Crystal record: TiAlBr5Cl (P1)

This crystal was modelled from TiGaF6 (R-3; itself a constructed crystal) by replacing F by Br, then replacing Ga by Al, then replacing 16.7% of the Br by Cl in an ordered pattern.

Our DFT code relaxed the cell in r2SCAN, with our DFT code's soft PAW datasets, plane waves to 500 eV, Gaussian smearing of 0.1 eV. That geometry also served for the hybrid HSE06 (our DFT code).

Computing times, on virtual CPUs of a shared AMD EPYC server
Method | k-points | One run
r2SCAN (our DFT code) | 7×7×7 | 6.8 min on 6 CPUs
r2SCAN (VASP) | 7×7×7 | not given
HSE06 (our DFT code) | 6×6×6 | 7.1 min on 8 CPUs
PBEsol+DMFT (w2dynamics) | 6×6×6 | not given
One run is the wall time to compute the 8-atom cell from scratch, at fixed geometry with those k-points, plus any analysis of its bands, orbitals and charges, which differs between methods. DMFT's k-points and times are for primitive cells, which can have fewer atoms, and one run covers its bands and all the iterations of its loop.

The formation energy's elemental references include the Br2 molecule. Bulk TiAlBr5Cl was computed with parallel spins. At its relaxed geometry under PBEsol, the lower of two antiparallel starts ends within 15 meV per magnetic atom, so the true order is left open.

Method | Band gap (eV) | Formation energy (eV/atom) | Spin moment per atom (μB) | Volume per atom (Å³)
r2SCAN | 0.50 | −1.422 | 0.12 | 25.39
HSE06 | 2.13 | n/a | 0.12 | n/a

In r2SCAN the valence edge is mainly Ti d; the conduction edge is mainly Ti d. In VASP, r2SCAN gives a band gap of 0.00 eV. The hybrid HSE06 in the program VASP has no result, as it failed a test of convergence. Dynamical mean-field theory (PBEsol+DMFT in w2dynamics; U = 4.6 eV and J = 0.57 eV on Ti d; a static U of 3 eV on Br p and 4 eV on Cl p) describes the paramagnet at 600 K. Such results depend on U and J, and a gap is typically 0.6 eV off. The paramagnet is an insulator, whose states are 83% Ti d just below the gap and 87% just above. It has a gap of about 0.5 eV and unscreened d moments of up to 1.0 μB.

At 0 K, the machine-learned potential MACE-MPA-0 finds no imaginary vibration in a supercell of 64 atoms.

data_TiAlBr5Cl
_symmetry_space_group_name_H-M 'P1'
_symmetry_Int_Tables_number 1
_cell_length_a 6.344
_cell_length_b 6.383
_cell_length_c 6.794
_cell_angle_alpha 90.98
_cell_angle_beta 116.91
_cell_angle_gamma 119.48
loop_
_atom_site_label
_atom_site_fract_x
_atom_site_fract_y
_atom_site_fract_z
Cl1 0.8658 0.6211 0.7586
Br1 0.1497 0.3982 0.2439
Br2 0.5071 0.9071 0.7522
Br3 0.4917 0.0903 0.2532
Br4 0.1555 0.2447 0.755
Br5 0.8383 0.7495 0.2407
Ti1 0.9967 0.5007 0.5033
Al1 0.9953 0.9883 0.993